Relaxed crystal structures

MgMn2Cl6 (Pnnm), relaxed in r2SCAN+U:
{"group": "Pnnm", "cell": {"a": 6.125, "b": 5.849, "c": 11.242}, "sites": [["Mg", "2a", 0, 0, 0], ["Mn", "4e", 0, 0, 0.3334], ["Cl", "4g", 0.3281, 0.2714, 0], ["Cl", "8h", 0.3317, 0.2751, 0.3355]]}

Mn2MoCl6 (Pnnm), relaxed in r2SCAN+U:
{"group": "Pnnm", "cell": {"a": 6.517, "b": 6.003, "c": 11.054}, "sites": [["Mo", "2a", 0, 0, 0], ["Mn", "4e", 0, 0, 0.3352], ["Cl", "4g", 0.3625, 0.2699, 0], ["Cl", "8h", 0.3428, 0.267, 0.3306]]}
